Relaxed structures from a DFT study of the aqueous cleavage of the Si-Si bond of Si(SiH3)(OH)F-SiH3 (a cluster model of silicon) by F⁻; 3 further explicit waters

They can include metastable forms and fragments. Learned potentials proposed many of the starting structures.

The reactants' complex (2 F, 13 H, 4 O and 3 Si atoms, charge -1, singlet), relaxed in B3LYP-D4 in a continuum of water:
22
pbc="F F F"
O 0.63 -0.053 1.928
Si 0.293 1.366 1.204
F -1.24 1.815 1.611
Si 1.716 3.007 2.109
Si 0.287 1.227 -1.153
F -0.187 -2.132 0.857
O 0.844 -2.721 -1.463
O -2.578 -1.523 -0.006
O -1.738 -2.401 -2.566
H 0.305 -0.927 1.5
H 1.656 2.992 3.595
H 1.321 4.356 1.625
H 3.116 2.742 1.683
H 1.465 0.45 -1.62
H 0.367 2.595 -1.731
H -0.951 0.574 -1.649
H 1.446 -2.003 -1.708
H 0.506 -2.479 -0.556
H -1.678 -1.734 0.365
H -2.636 -0.556 0.016
H -2.146 -2.065 -1.737
H -0.799 -2.529 -2.307

The products' complex (2 F, 13 H, 4 O and 3 Si atoms, charge -1, singlet), relaxed in B3LYP-D4 in a continuum of water:
22
pbc="F F F"
O -0.47 -0.936 -1.117
Si -1.329 0.088 -0.076
F -2.023 -1.295 0.665
Si -3.409 0.983 -0.708
Si 2.782 1.408 -0.33
F -0.576 1.492 -0.835
O -0.618 0.497 1.403
O 1.022 -2.946 0.015
O 1.12 -1.467 2.42
H 0.096 -0.452 -1.736
H -3.601 2.347 -0.132
H -4.597 0.179 -0.301
H -3.491 1.146 -2.189
H 2.076 1.95 0.856
H 4.245 1.433 -0.071
H 2.488 2.246 -1.517
H -0.102 1.316 1.359
H 1.167 -2.045 1.628
H 0.486 -2.251 -0.441
H 1.871 -2.95 -0.452
H 2.357 0.012 -0.579
H 0.505 -0.755 2.139

An intermediate (2 F, 13 H, 4 O and 3 Si atoms, charge -1, singlet), relaxed in B3LYP-D4 in a continuum of water:
22
pbc="F F F"
O -0.519 -1.498 0.507
Si -1.19 0.055 0.313
F -2.117 -0.54 -1.04
Si -3.097 0.629 1.571
Si -0.126 1.582 -1.136
F -0.209 0.635 1.721
O 1.079 -2.326 -1.554
O 2.527 0.234 1.681
O 3.105 -0.576 -0.937
H 0.073 -1.561 1.272
H -4.398 0.259 0.943
H -3.07 -0.011 2.919
H -3.144 2.102 1.81
H -1.111 2.597 -1.615
H 1.011 2.342 -0.544
H 0.392 0.902 -2.359
H 0.44 -2.069 -0.844
H 0.633 -2.104 -2.384
H 1.565 0.404 1.71
H 2.706 -0.032 0.751
H 2.385 -1.19 -1.225
H 3.066 0.166 -1.56

An intermediate (2 F, 13 H, 4 O and 3 Si atoms, charge -1, singlet), relaxed in B3LYP-D4 in a continuum of water:
22
pbc="F F F"
O 1.886 -1.832 0.032
Si 1.586 -1.409 1.553
F 3.009 -1.452 2.329
Si 0.558 0.649 1.975
Si -2.288 -1.134 -0.437
F 0.775 -2.598 2.296
O 1.233 1.988 -1.952
O 0.697 -0.726 -1.964
O -1.404 2.062 -1.239
H 1.423 -1.389 -0.763
H -0.911 0.532 1.838
H 1.087 1.657 1.025
H 0.904 1.049 3.363
H -3.176 -2.132 -1.174
H -3.35 -0.578 0.505
H -1.654 -2.113 0.543
H 1.775 2.177 -1.171
H 0.3 2.128 -1.651
H -0.241 -0.686 -1.636
H 0.976 0.222 -2.006
H -1.594 2.491 -0.39
H -1.588 1.096 -1.076
